Relaxed structures from a DFT study of an adlayer of NH2 on Si-terminated tetragonal MoSi2(112)

They can include metastable forms and reference structures, such as a clean host or a free molecule. Learned potentials proposed many of the starting structures, and made any amorphous part.

A slab (H2Mo24NSi60), relaxed in rev-vdW-DF2 with the first 48 atoms held:
87
Lattice="12.8556 0 0 -3.222 9.6417 0 0 0 25" pbc="T T F"
Si 3.178 3.18 6
Si 9.606 3.18 6
Si -0.039 6.394 6
Si 6.389 6.394 6
Si 3.172 9.608 6
Si 9.6 9.608 6
Si 5.609 2.397 6.673
Si 12.036 2.397 6.673
Si 2.392 5.611 6.673
Si 8.82 5.611 6.673
Si -0.825 8.825 6.673
Si 5.603 8.825 6.673
Mo 1.581 1.583 7.321
Mo 8.009 1.583 7.321
Mo 4.793 4.797 7.321
Mo 11.22 4.797 7.321
Mo 1.576 8.011 7.321
Mo 8.004 8.011 7.321
Si 3.982 0.769 7.968
Si 10.41 0.769 7.968
Si 0.765 3.983 7.968
Si 7.193 3.983 7.968
Si 3.977 7.197 7.968
Si 10.404 7.197 7.968
Si 3.196 3.199 8.641
Si 9.624 3.199 8.641
Si -0.02 6.413 8.641
Si 6.407 6.413 8.641
Si 3.191 9.627 8.641
Si 9.619 9.627 8.641
Mo 5.597 2.385 9.289
Mo 12.024 2.385 9.289
Mo 2.38 5.599 9.289
Mo 8.808 5.599 9.289
Mo -0.836 8.813 9.289
Mo 5.591 8.813 9.289
Si 1.57 1.571 9.937
Si 7.997 1.571 9.937
Si 4.781 4.785 9.937
Si 11.209 4.785 9.937
Si 1.564 7.999 9.937
Si 7.992 7.999 9.937
Si 4 0.787 10.609
Si 10.428 0.787 10.609
Si 0.784 4.001 10.609
Si 7.212 4.001 10.609
Si 3.995 7.215 10.609
Si 10.423 7.215 10.609
Mo 3.19 3.192 11.26
Mo 9.614 3.194 11.258
Mo -0.026 6.404 11.261
Mo 6.397 6.403 11.254
Mo 3.183 9.615 11.257
Mo 9.618 9.615 11.255
Si 5.609 2.404 11.846
Si 12.042 2.405 11.843
Si 2.39 5.62 11.847
Si 8.818 5.621 11.843
Si -0.829 8.834 11.846
Si 5.612 8.828 11.853
Si 1.586 1.572 12.737
Si 8.024 1.557 12.747
Si 4.808 4.785 12.726
Si 11.223 4.785 12.732
Si 1.585 7.996 12.725
Si 7.996 8.002 12.777
Mo 4.024 0.807 13.164
Mo 10.448 0.798 13.153
Mo 0.807 4.023 13.174
Mo 7.235 4.021 13.168
Mo -2.411 7.233 13.165
Mo 4.024 7.242 13.178
Si 6.418 6.388 13.839
Si 3.209 9.562 13.849
Si 3.222 3.144 13.856
Si 9.639 3.149 13.857
Si -0.001 6.36 13.86
Si 9.634 9.583 13.856
Si -0.674 2.329 14.306
Si 5.851 2.276 14.313
Si 2.634 5.511 14.311
Si 8.981 5.553 14.314
Si -0.614 8.728 14.314
Si 5.798 8.785 14.488
N 5.746 8.821 16.206
H 5.149 8.22 16.768
H 6.273 9.497 16.751

A slab (H2Mo24NSi60), relaxed in rev-vdW-DF2 with the first 48 atoms held:
87
Lattice="12.8556 0 0 -3.222 9.6417 0 0 0 25" pbc="T T F"
Si 3.178 3.18 6
Si 9.606 3.18 6
Si -0.039 6.394 6
Si 6.389 6.394 6
Si 3.172 9.608 6
Si 9.6 9.608 6
Si 5.609 2.397 6.673
Si 12.036 2.397 6.673
Si 2.392 5.611 6.673
Si 8.82 5.611 6.673
Si -0.825 8.825 6.673
Si 5.603 8.825 6.673
Mo 1.581 1.583 7.321
Mo 8.009 1.583 7.321
Mo 4.793 4.797 7.321
Mo 11.22 4.797 7.321
Mo 1.576 8.011 7.321
Mo 8.004 8.011 7.321
Si 3.982 0.769 7.968
Si 10.41 0.769 7.968
Si 0.765 3.983 7.968
Si 7.193 3.983 7.968
Si 3.977 7.197 7.968
Si 10.404 7.197 7.968
Si 3.196 3.199 8.641
Si 9.624 3.199 8.641
Si -0.02 6.413 8.641
Si 6.407 6.413 8.641
Si 3.191 9.627 8.641
Si 9.619 9.627 8.641
Mo 5.597 2.385 9.289
Mo 12.024 2.385 9.289
Mo 2.38 5.599 9.289
Mo 8.808 5.599 9.289
Mo -0.836 8.813 9.289
Mo 5.591 8.813 9.289
Si 1.57 1.571 9.937
Si 7.997 1.571 9.937
Si 4.781 4.785 9.937
Si 11.209 4.785 9.937
Si 1.564 7.999 9.937
Si 7.992 7.999 9.937
Si 4 0.787 10.609
Si 10.428 0.787 10.609
Si 0.784 4.001 10.609
Si 7.212 4.001 10.609
Si 3.995 7.215 10.609
Si 10.423 7.215 10.609
Mo 3.185 3.189 11.263
Mo 9.613 3.192 11.261
Mo -0.021 6.406 11.283
Mo 6.386 6.407 11.267
Mo 3.184 9.609 11.272
Mo 9.608 9.623 11.264
Si 12.04 2.396 11.848
Si 2.429 5.593 11.827
Si 5.611 2.405 11.86
Si 8.817 5.619 11.855
Si -0.817 8.825 11.858
Si 5.601 8.818 11.868
Si 1.569 1.597 12.717
Si 8 1.602 12.726
Si 11.193 4.795 12.701
Si 1.564 8.033 12.716
Si 7.988 8.029 12.735
Si 4.774 4.803 12.765
Mo 4.028 0.814 13.173
Mo 10.456 0.826 13.164
Mo 0.804 4.016 13.166
Mo 7.237 4.025 13.168
Mo 4.026 7.238 13.206
Mo -2.42 7.251 13.171
Si 6.403 6.45 13.845
Si 6.385 0.033 13.853
Si 12.776 0.019 13.862
Si 3.149 3.234 13.864
Si 9.586 3.228 13.862
Si -0.165 6.429 13.874
Si 2.08 5.936 14.233
Si 11.951 2.614 14.327
Si -0.966 9.12 14.337
Si 5.519 2.612 14.354
Si 8.774 5.778 14.35
Si 5.534 9.087 14.367
N 3.253 6.557 15.409
H 3.888 5.905 15.875
H 2.997 7.33 16.029

A slab (H12Mo24N6Si60), relaxed in rev-vdW-DF2 with the first 48 atoms held:
102
Lattice="12.8556 0 0 -3.222 9.6417 0 0 0 25" pbc="T T F"
Si 3.178 3.18 6
Si 9.606 3.18 6
Si -0.039 6.394 6
Si 6.389 6.394 6
Si 3.172 9.608 6
Si 9.6 9.608 6
Si 5.609 2.397 6.673
Si 12.036 2.397 6.673
Si 2.392 5.611 6.673
Si 8.82 5.611 6.673
Si -0.825 8.825 6.673
Si 5.603 8.825 6.673
Mo 1.581 1.583 7.321
Mo 8.009 1.583 7.321
Mo 4.793 4.797 7.321
Mo 11.22 4.797 7.321
Mo 1.576 8.011 7.321
Mo 8.004 8.011 7.321
Si 3.982 0.769 7.968
Si 10.41 0.769 7.968
Si 0.765 3.983 7.968
Si 7.193 3.983 7.968
Si 3.977 7.197 7.968
Si 10.404 7.197 7.968
Si 3.196 3.199 8.641
Si 9.624 3.199 8.641
Si -0.02 6.413 8.641
Si 6.407 6.413 8.641
Si 3.191 9.627 8.641
Si 9.619 9.627 8.641
Mo 5.597 2.385 9.289
Mo 12.024 2.385 9.289
Mo 2.38 5.599 9.289
Mo 8.808 5.599 9.289
Mo -0.836 8.813 9.289
Mo 5.591 8.813 9.289
Si 1.57 1.571 9.937
Si 7.997 1.571 9.937
Si 4.781 4.785 9.937
Si 11.209 4.785 9.937
Si 1.564 7.999 9.937
Si 7.992 7.999 9.937
Si 4 0.787 10.609
Si 10.428 0.787 10.609
Si 0.784 4.001 10.609
Si 7.212 4.001 10.609
Si 3.995 7.215 10.609
Si 10.423 7.215 10.609
Mo 3.18 3.185 11.244
Mo 9.62 3.18 11.253
Mo -0.029 6.405 11.259
Mo 6.393 6.399 11.252
Mo 3.175 9.62 11.255
Mo 9.614 9.619 11.262
Si 5.613 2.395 11.848
Si 2.394 5.606 11.848
Si 12.026 2.421 11.854
Si -0.822 8.828 11.854
Si 8.818 5.619 11.95
Si 5.615 8.82 11.951
Si 1.592 1.573 12.719
Si 8.03 1.591 12.72
Si 11.216 4.808 12.734
Si 1.596 8.004 12.734
Si 8.002 8.013 12.733
Si 4.79 4.792 12.752
Mo 7.193 4.005 13.121
Mo 3.994 7.201 13.13
Mo 4.024 0.81 13.17
Mo 10.463 0.834 13.196
Mo 0.818 4.022 13.172
Mo -2.382 7.245 13.189
Si 6.415 0.047 13.812
Si 3.193 3.179 13.799
Si 9.659 3.215 13.811
Si 0.028 6.365 13.821
Si 6.448 6.458 13.844
Si 9.641 9.576 13.817
Si -0.577 2.314 14.315
Si -0.588 8.762 14.317
Si 5.657 2.517 14.482
Si 2.569 5.616 14.484
Si 8.342 4.99 15.01
Si 4.961 8.374 15.014
N 9.591 6.326 15.128
N 6.331 9.586 15.131
H 10.41 5.981 15.645
H 7.13 9.169 15.625
H 9.248 0.761 15.676
H 9.214 7.125 15.652
N 5.634 2.487 16.247
N 2.533 5.571 16.237
H 4.973 1.835 16.673
H 5.524 3.409 16.678
N 8.09 4.612 16.675
H 1.971 4.846 16.685
H 3.432 5.673 16.71
N 4.568 8.141 16.683
H 7.603 3.751 16.921
H 3.649 7.757 16.905
H 8.638 4.992 17.442
H 4.903 8.762 17.417

A slab (H12Mo24N6Si60), relaxed in rev-vdW-DF2 with the first 48 atoms held:
102
Lattice="12.8556 0 0 -3.222 9.6417 0 0 0 25" pbc="T T F"
Si 3.178 3.18 6
Si 9.606 3.18 6
Si -0.039 6.394 6
Si 6.389 6.394 6
Si 3.172 9.608 6
Si 9.6 9.608 6
Si 5.609 2.397 6.673
Si 12.036 2.397 6.673
Si 2.392 5.611 6.673
Si 8.82 5.611 6.673
Si -0.825 8.825 6.673
Si 5.603 8.825 6.673
Mo 1.581 1.583 7.321
Mo 8.009 1.583 7.321
Mo 4.793 4.797 7.321
Mo 11.22 4.797 7.321
Mo 1.576 8.011 7.321
Mo 8.004 8.011 7.321
Si 3.982 0.769 7.968
Si 10.41 0.769 7.968
Si 0.765 3.983 7.968
Si 7.193 3.983 7.968
Si 3.977 7.197 7.968
Si 10.404 7.197 7.968
Si 3.196 3.199 8.641
Si 9.624 3.199 8.641
Si -0.02 6.413 8.641
Si 6.407 6.413 8.641
Si 3.191 9.627 8.641
Si 9.619 9.627 8.641
Mo 5.597 2.385 9.289
Mo 12.024 2.385 9.289
Mo 2.38 5.599 9.289
Mo 8.808 5.599 9.289
Mo -0.836 8.813 9.289
Mo 5.591 8.813 9.289
Si 1.57 1.571 9.937
Si 7.997 1.571 9.937
Si 4.781 4.785 9.937
Si 11.209 4.785 9.937
Si 1.564 7.999 9.937
Si 7.992 7.999 9.937
Si 4 0.787 10.609
Si 10.428 0.787 10.609
Si 0.784 4.001 10.609
Si 7.212 4.001 10.609
Si 3.995 7.215 10.609
Si 10.423 7.215 10.609
Mo 3.184 3.186 11.256
Mo 9.623 3.179 11.252
Mo -0.03 6.404 11.256
Mo 6.394 6.401 11.25
Mo 3.175 9.621 11.257
Mo 9.613 9.618 11.262
Si 5.604 2.398 11.861
Si 12.029 2.418 11.857
Si 2.389 5.609 11.864
Si 8.828 5.61 11.946
Si -0.825 8.832 11.857
Si 5.619 8.814 11.954
Si 1.597 1.57 12.727
Si 8.033 1.578 12.71
Si 4.805 4.784 12.744
Si 11.221 4.807 12.72
Si 1.594 7.993 12.726
Si 8.016 8.023 12.702
Mo 7.205 4 13.12
Mo 3.995 7.215 13.136
Mo 4.022 0.807 13.17
Mo 10.461 0.828 13.194
Mo 0.812 4.015 13.163
Mo -2.387 7.242 13.18
Si 3.222 3.152 13.822
Si 9.686 3.199 13.806
Si 0.022 6.331 13.825
Si 6.505 6.394 13.806
Si 3.218 9.605 13.819
Si 9.642 9.562 13.821
Si -0.555 2.292 14.318
Si -0.53 8.704 14.314
Si 5.893 2.303 14.484
Si 2.722 5.486 14.485
Si 8.406 4.922 15.018
Si 5.23 8.11 15.025
N 9.6 6.309 15.125
N 6.327 9.573 15.136
H 9.043 0.713 15.573
H 9.185 7.097 15.636
H 10.429 6.007 15.654
H 7.137 9.37 15.736
N 5.815 2.358 16.249
N 2.655 5.49 16.247
H 5.485 3.261 16.602
H 5.26 1.617 16.684
N 8.131 4.566 16.681
H 2.052 4.786 16.676
H 2.456 6.404 16.66
N 4.986 7.73 16.69
H 7.601 3.727 16.92
H 4.562 6.83 16.921
H 8.718 4.899 17.442
H 5.57 8.088 17.442

A slab (H12Mo24N6Si60), relaxed in rev-vdW-DF2 with the first 48 atoms held:
102
Lattice="12.8556 0 0 -3.222 9.6417 0 0 0 25" pbc="T T F"
Si 3.178 3.18 6
Si 9.606 3.18 6
Si -0.039 6.394 6
Si 6.389 6.394 6
Si 3.172 9.608 6
Si 9.6 9.608 6
Si 5.609 2.397 6.673
Si 12.036 2.397 6.673
Si 2.392 5.611 6.673
Si 8.82 5.611 6.673
Si -0.825 8.825 6.673
Si 5.603 8.825 6.673
Mo 1.581 1.583 7.321
Mo 8.009 1.583 7.321
Mo 4.793 4.797 7.321
Mo 11.22 4.797 7.321
Mo 1.576 8.011 7.321
Mo 8.004 8.011 7.321
Si 3.982 0.769 7.968
Si 10.41 0.769 7.968
Si 0.765 3.983 7.968
Si 7.193 3.983 7.968
Si 3.977 7.197 7.968
Si 10.404 7.197 7.968
Si 3.196 3.199 8.641
Si 9.624 3.199 8.641
Si -0.02 6.413 8.641
Si 6.407 6.413 8.641
Si 3.191 9.627 8.641
Si 9.619 9.627 8.641
Mo 5.597 2.385 9.289
Mo 12.024 2.385 9.289
Mo 2.38 5.599 9.289
Mo 8.808 5.599 9.289
Mo -0.836 8.813 9.289
Mo 5.591 8.813 9.289
Si 1.57 1.571 9.937
Si 7.997 1.571 9.937
Si 4.781 4.785 9.937
Si 11.209 4.785 9.937
Si 1.564 7.999 9.937
Si 7.992 7.999 9.937
Si 4 0.787 10.609
Si 10.428 0.787 10.609
Si 0.784 4.001 10.609
Si 7.212 4.001 10.609
Si 3.995 7.215 10.609
Si 10.423 7.215 10.609
Mo 3.182 3.193 11.264
Mo 9.623 3.182 11.254
Mo -0.031 6.401 11.254
Mo 6.383 6.403 11.264
Mo 3.188 9.612 11.257
Mo 9.611 9.616 11.263
Si 12.025 2.419 11.848
Si 2.371 5.621 11.821
Si 5.606 2.392 11.869
Si -0.819 8.825 11.87
Si 5.615 8.819 11.944
Si 8.834 5.61 11.955
Si 1.602 1.559 12.718
Si 8.035 1.577 12.709
Si 4.825 4.779 12.7
Si 11.226 4.812 12.716
Si 8.016 8.017 12.688
Si 1.574 8.003 12.753
Mo 4.018 0.786 13.134
Mo 7.206 4.003 13.123
Mo 10.465 0.824 13.184
Mo 0.809 4.016 13.172
Mo -2.382 7.244 13.172
Mo 3.991 7.225 13.169
Si 9.7 3.192 13.805
Si 0.004 6.369 13.813
Si 6.51 6.39 13.827
Si 9.65 9.541 13.818
Si 3.19 9.603 13.82
Si 3.241 3.077 13.863
Si 2.682 5.425 14.244
Si -0.514 2.238 14.294
Si 5.922 2.279 14.487
Si -0.555 8.754 14.482
Si 8.445 4.907 15.013
Si 5.279 8.146 15.02
N 9.627 6.308 15.128
N 6.388 9.585 15.144
H 9.121 0.718 15.61
H 10.459 5.998 15.648
H 9.205 7.085 15.652
H 7.215 9.365 15.712
N -0.581 8.747 16.224
N 5.913 2.293 16.258
H 5.441 1.508 16.711
H 5.568 3.168 16.661
N 8.17 4.551 16.681
N 4.91 7.862 16.681
H -0.297 9.585 16.727
H -1.206 8.166 16.779
H 7.664 3.691 16.901
H 4.264 7.12 16.938
H 8.807 4.83 17.424
H 5.498 8.156 17.456

A slab (H12Mo24N6Si60), relaxed in rev-vdW-DF2 with the first 48 atoms held:
102
Lattice="12.8556 0 0 -3.222 9.6417 0 0 0 25" pbc="T T F"
Si 3.178 3.18 6
Si 9.606 3.18 6
Si -0.039 6.394 6
Si 6.389 6.394 6
Si 3.172 9.608 6
Si 9.6 9.608 6
Si 5.609 2.397 6.673
Si 12.036 2.397 6.673
Si 2.392 5.611 6.673
Si 8.82 5.611 6.673
Si -0.825 8.825 6.673
Si 5.603 8.825 6.673
Mo 1.581 1.583 7.321
Mo 8.009 1.583 7.321
Mo 4.793 4.797 7.321
Mo 11.22 4.797 7.321
Mo 1.576 8.011 7.321
Mo 8.004 8.011 7.321
Si 3.982 0.769 7.968
Si 10.41 0.769 7.968
Si 0.765 3.983 7.968
Si 7.193 3.983 7.968
Si 3.977 7.197 7.968
Si 10.404 7.197 7.968
Si 3.196 3.199 8.641
Si 9.624 3.199 8.641
Si -0.02 6.413 8.641
Si 6.407 6.413 8.641
Si 3.191 9.627 8.641
Si 9.619 9.627 8.641
Mo 5.597 2.385 9.289
Mo 12.024 2.385 9.289
Mo 2.38 5.599 9.289
Mo 8.808 5.599 9.289
Mo -0.836 8.813 9.289
Mo 5.591 8.813 9.289
Si 1.57 1.571 9.937
Si 7.997 1.571 9.937
Si 4.781 4.785 9.937
Si 11.209 4.785 9.937
Si 1.564 7.999 9.937
Si 7.992 7.999 9.937
Si 4 0.787 10.609
Si 10.428 0.787 10.609
Si 0.784 4.001 10.609
Si 7.212 4.001 10.609
Si 3.995 7.215 10.609
Si 10.423 7.215 10.609
Mo 6.398 6.401 11.247
Mo 3.182 3.188 11.252
Mo 9.621 3.181 11.251
Mo -0.03 6.407 11.264
Mo 3.173 9.62 11.252
Mo 9.61 9.62 11.264
Si 5.617 2.39 11.862
Si 12.039 2.401 11.857
Si 2.395 5.605 11.854
Si -0.815 8.825 11.858
Si 5.601 8.835 11.948
Si 8.806 5.626 11.955
Si 1.568 1.588 12.738
Si 8.02 1.59 12.709
Si 4.78 4.808 12.735
Si 11.203 4.811 12.715
Si 1.583 8.026 12.749
Si 8.019 8.027 12.707
Mo 7.202 4.007 13.131
Mo 3.997 7.204 13.12
Mo 4.013 0.805 13.159
Mo 10.454 0.837 13.195
Mo 0.812 4.018 13.17
Mo -2.384 7.244 13.194
Si 6.371 0.092 13.818
Si 3.15 3.214 13.809
Si 9.569 3.251 13.815
Si -0.008 6.412 13.819
Si 6.379 6.524 13.805
Si 9.586 9.636 13.824
Si 11.966 2.62 14.327
Si -0.828 8.99 14.328
Si 5.468 2.731 14.485
Si 2.368 5.837 14.482
Si 8.086 5.263 15.016
Si 4.854 8.464 15.017
N 9.562 6.345 15.132
N 6.285 9.608 15.13
H 10.339 5.827 15.561
H 7.064 9.147 15.616
H 9.252 0.794 15.684
H 9.37 7.153 15.737
N 5.461 2.675 16.247
N 2.412 5.73 16.239
H 3.341 5.521 16.614
H 4.775 2.049 16.673
H 6.375 2.518 16.677
N 7.707 5.014 16.686
H 1.731 5.1 16.667
N 4.494 8.19 16.683
H 6.792 4.618 16.906
H 3.632 7.691 16.911
H 8.036 5.634 17.423
H 4.8 8.804 17.433

A slab (H16Mo24N8Si60), relaxed in rev-vdW-DF2 with the first 48 atoms held:
108
Lattice="12.8556 0 0 -3.222 9.6417 0 0 0 25" pbc="T T F"
Si 3.178 3.18 6
Si 9.606 3.18 6
Si -0.039 6.394 6
Si 6.389 6.394 6
Si 3.172 9.608 6
Si 9.6 9.608 6
Si 5.609 2.397 6.673
Si 12.036 2.397 6.673
Si 2.392 5.611 6.673
Si 8.82 5.611 6.673
Si -0.825 8.825 6.673
Si 5.603 8.825 6.673
Mo 1.581 1.583 7.321
Mo 8.009 1.583 7.321
Mo 4.793 4.797 7.321
Mo 11.22 4.797 7.321
Mo 1.576 8.011 7.321
Mo 8.004 8.011 7.321
Si 3.982 0.769 7.968
Si 10.41 0.769 7.968
Si 0.765 3.983 7.968
Si 7.193 3.983 7.968
Si 3.977 7.197 7.968
Si 10.404 7.197 7.968
Si 3.196 3.199 8.641
Si 9.624 3.199 8.641
Si -0.02 6.413 8.641
Si 6.407 6.413 8.641
Si 3.191 9.627 8.641
Si 9.619 9.627 8.641
Mo 5.597 2.385 9.289
Mo 12.024 2.385 9.289
Mo 2.38 5.599 9.289
Mo 8.808 5.599 9.289
Mo -0.836 8.813 9.289
Mo 5.591 8.813 9.289
Si 1.57 1.571 9.937
Si 7.997 1.571 9.937
Si 4.781 4.785 9.937
Si 11.209 4.785 9.937
Si 1.564 7.999 9.937
Si 7.992 7.999 9.937
Si 4 0.787 10.609
Si 10.428 0.787 10.609
Si 0.784 4.001 10.609
Si 7.212 4.001 10.609
Si 3.995 7.215 10.609
Si 10.423 7.215 10.609
Mo 3.17 3.194 11.254
Mo 9.621 3.181 11.256
Mo -0.023 6.393 11.266
Mo 6.392 6.396 11.254
Mo 3.179 9.617 11.255
Mo 9.616 9.628 11.278
Si 12.006 2.446 11.826
Si 5.621 2.395 11.853
Si 2.397 5.594 11.851
Si -0.815 8.828 11.868
Si 8.827 5.617 11.961
Si 5.605 8.822 11.955
Si 1.612 1.564 12.717
Si 8.025 1.59 12.723
Si 11.218 4.803 12.738
Si 1.592 8.017 12.743
Si 7.989 7.995 12.701
Si 4.796 4.799 12.751
Mo 4.021 0.798 13.143
Mo 7.2 4.007 13.121
Mo 3.994 7.206 13.128
Mo 10.453 0.826 13.166
Mo 0.827 4.036 13.219
Mo -2.366 7.244 13.177
Si 6.398 0.046 13.823
Si 3.217 3.176 13.811
Si 9.677 3.205 13.821
Si 0.02 6.41 13.802
Si 6.452 6.452 13.848
Si 9.645 9.484 13.823
Si -0.479 2.078 14.194
Si 5.647 2.516 14.477
Si 2.485 5.729 14.473
Si -0.563 8.784 14.488
Si 8.37 4.989 15.002
Si 4.99 8.359 15.003
N 9.595 6.35 15.137
N 6.339 9.591 15.122
N 0.126 3.266 15.379
H 9.187 7.153 15.633
H 7.142 9.189 15.621
H 9.243 0.767 15.658
H 10.401 6.026 15.687
H -0.554 3.862 15.857
H 0.897 2.99 15.992
N 2.463 5.695 16.239
N -0.679 8.808 16.24
N 5.66 2.519 16.253
H 5.556 3.459 16.647
H 4.98 1.899 16.697
N 8.136 4.594 16.668
H 1.826 5.057 16.717
H 3.385 5.657 16.68
H -1.03 7.995 16.746
N 4.606 8.121 16.677
H 0.109 9.218 16.74
H 7.615 3.757 16.924
H 3.691 7.726 16.896
H 4.924 8.761 17.402
H 8.543 5.081 17.46

A slab (H16Mo24N8Si60), relaxed in rev-vdW-DF2 with the first 48 atoms held:
108
Lattice="12.8556 0 0 -3.222 9.6417 0 0 0 25" pbc="T T F"
Si 3.178 3.18 6
Si 9.606 3.18 6
Si -0.039 6.394 6
Si 6.389 6.394 6
Si 3.172 9.608 6
Si 9.6 9.608 6
Si 5.609 2.397 6.673
Si 12.036 2.397 6.673
Si 2.392 5.611 6.673
Si 8.82 5.611 6.673
Si -0.825 8.825 6.673
Si 5.603 8.825 6.673
Mo 1.581 1.583 7.321
Mo 8.009 1.583 7.321
Mo 4.793 4.797 7.321
Mo 11.22 4.797 7.321
Mo 1.576 8.011 7.321
Mo 8.004 8.011 7.321
Si 3.982 0.769 7.968
Si 10.41 0.769 7.968
Si 0.765 3.983 7.968
Si 7.193 3.983 7.968
Si 3.977 7.197 7.968
Si 10.404 7.197 7.968
Si 3.196 3.199 8.641
Si 9.624 3.199 8.641
Si -0.02 6.413 8.641
Si 6.407 6.413 8.641
Si 3.191 9.627 8.641
Si 9.619 9.627 8.641
Mo 5.597 2.385 9.289
Mo 12.024 2.385 9.289
Mo 2.38 5.599 9.289
Mo 8.808 5.599 9.289
Mo -0.836 8.813 9.289
Mo 5.591 8.813 9.289
Si 1.57 1.571 9.937
Si 7.997 1.571 9.937
Si 4.781 4.785 9.937
Si 11.209 4.785 9.937
Si 1.564 7.999 9.937
Si 7.992 7.999 9.937
Si 4 0.787 10.609
Si 10.428 0.787 10.609
Si 0.784 4.001 10.609
Si 7.212 4.001 10.609
Si 3.995 7.215 10.609
Si 10.423 7.215 10.609
Mo 3.174 3.197 11.271
Mo 9.625 3.181 11.258
Mo -0.026 6.392 11.258
Mo 6.394 6.398 11.251
Mo 3.182 9.618 11.253
Mo 9.616 9.627 11.281
Si 12.012 2.443 11.828
Si 5.613 2.394 11.864
Si 2.386 5.604 11.865
Si -0.818 8.831 11.879
Si 8.835 5.609 11.957
Si 5.61 8.814 11.959
Si 1.622 1.563 12.722
Si 8.028 1.575 12.711
Si 4.813 4.79 12.732
Si 11.223 4.801 12.724
Si 1.593 8 12.748
Si 8.003 8.004 12.673
Mo 4.026 0.793 13.144
Mo 7.209 4.001 13.121
Mo 3.997 7.214 13.131
Mo 10.453 0.82 13.166
Mo 0.819 4.032 13.21
Mo -2.372 7.235 13.168
Si 3.258 3.145 13.844
Si 9.7 3.188 13.818
Si 0.025 6.372 13.792
Si 6.507 6.391 13.813
Si 9.648 9.467 13.835
Si 3.205 9.599 13.823
Si -0.466 2.062 14.191
Si 5.881 2.306 14.48
Si 2.711 5.513 14.473
Si -0.457 8.692 14.486
Si 8.431 4.918 15.01
Si 5.233 8.118 15.015
N 9.607 6.324 15.133
N 6.344 9.57 15.126
N 0.136 3.251 15.376
H 9.073 0.709 15.579
H 9.162 7.113 15.619
H 10.425 6.043 15.688
H 7.159 9.35 15.712
H -0.532 3.858 15.856
H 0.914 2.981 15.984
N 2.608 5.609 16.24
N -0.482 8.662 16.241
N 5.869 2.337 16.254
H 5.511 3.218 16.634
H 2.36 6.548 16.566
H 5.374 1.561 16.702
N 8.149 4.559 16.675
H 2.008 4.934 16.719
N 4.964 7.759 16.683
H -0.235 9.517 16.735
H -1.167 8.119 16.766
H 7.624 3.713 16.905
H 4.494 6.882 16.913
H 8.71 4.907 17.448
H 5.575 8.081 17.43

A slab (H16Mo24N8Si60), relaxed in rev-vdW-DF2 with the first 48 atoms held:
108
Lattice="12.8556 0 0 -3.222 9.6417 0 0 0 25" pbc="T T F"
Si 3.178 3.18 6
Si 9.606 3.18 6
Si -0.039 6.394 6
Si 6.389 6.394 6
Si 3.172 9.608 6
Si 9.6 9.608 6
Si 5.609 2.397 6.673
Si 12.036 2.397 6.673
Si 2.392 5.611 6.673
Si 8.82 5.611 6.673
Si -0.825 8.825 6.673
Si 5.603 8.825 6.673
Mo 1.581 1.583 7.321
Mo 8.009 1.583 7.321
Mo 4.793 4.797 7.321
Mo 11.22 4.797 7.321
Mo 1.576 8.011 7.321
Mo 8.004 8.011 7.321
Si 3.982 0.769 7.968
Si 10.41 0.769 7.968
Si 0.765 3.983 7.968
Si 7.193 3.983 7.968
Si 3.977 7.197 7.968
Si 10.404 7.197 7.968
Si 3.196 3.199 8.641
Si 9.624 3.199 8.641
Si -0.02 6.413 8.641
Si 6.407 6.413 8.641
Si 3.191 9.627 8.641
Si 9.619 9.627 8.641
Mo 5.597 2.385 9.289
Mo 12.024 2.385 9.289
Mo 2.38 5.599 9.289
Mo 8.808 5.599 9.289
Mo -0.836 8.813 9.289
Mo 5.591 8.813 9.289
Si 1.57 1.571 9.937
Si 7.997 1.571 9.937
Si 4.781 4.785 9.937
Si 11.209 4.785 9.937
Si 1.564 7.999 9.937
Si 7.992 7.999 9.937
Si 4 0.787 10.609
Si 10.428 0.787 10.609
Si 0.784 4.001 10.609
Si 7.212 4.001 10.609
Si 3.995 7.215 10.609
Si 10.423 7.215 10.609
Mo 3.187 3.191 11.245
Mo 9.626 3.186 11.235
Mo 3.182 9.617 11.238
Mo 9.611 9.632 11.25
Mo -0.029 6.407 11.253
Mo 6.426 6.424 11.308
Si 5.609 2.398 11.863
Si 12.042 2.399 11.87
Si 2.385 5.611 11.87
Si 8.816 5.625 11.882
Si -0.815 8.831 11.86
Si 5.604 8.819 12.004
Si 8.052 8.066 12.561
Si 7.998 1.578 12.658
Si 4.735 4.729 12.689
Si 11.229 4.78 12.733
Si 1.565 1.561 12.778
Si 1.547 7.979 12.799
Mo 4.001 0.792 13.131
Mo 0.795 4.012 13.146
Mo 7.228 4.002 13.135
Mo -2.414 7.224 13.149
Mo 10.458 0.842 13.181
Mo 3.999 7.209 13.162
Si 3.167 3.13 13.841
Si 9.62 3.14 13.771
Si 9.582 9.547 13.831
Si 3.131 9.607 13.788
Si 6.278 6.172 13.864
Si -0.046 6.356 13.851
Si -0.64 2.398 14.485
Si 5.767 2.362 14.48
Si 9.193 5.407 14.459
Si 2.503 5.613 14.502
Si -0.702 8.827 14.468
N 9.348 0.185 15.132
Si 5.153 8.256 15.123
H 8.72 0.97 15.343
H 7.658 7.735 15.254
N 6.745 7.265 15.378
H 10.034 0.155 15.897
N 5.821 2.309 16.233
N -0.726 2.402 16.228
N 9.04 5.413 16.221
N 2.524 5.578 16.229
H 6.84 6.647 16.195
N -0.686 8.829 16.212
H 2.827 0.032 16.7
H 5.122 1.763 16.737
H 6.003 3.192 16.71
H 8.848 4.516 16.67
H 9.774 5.909 16.73
H 3.213 6.127 16.745
N 4.434 8.105 16.72
H -1.369 8.297 16.747
H 11.766 1.631 16.784
H -0.074 2.976 16.757
H 1.982 4.934 16.797
H 3.439 8.335 16.758
H 4.907 8.531 17.52
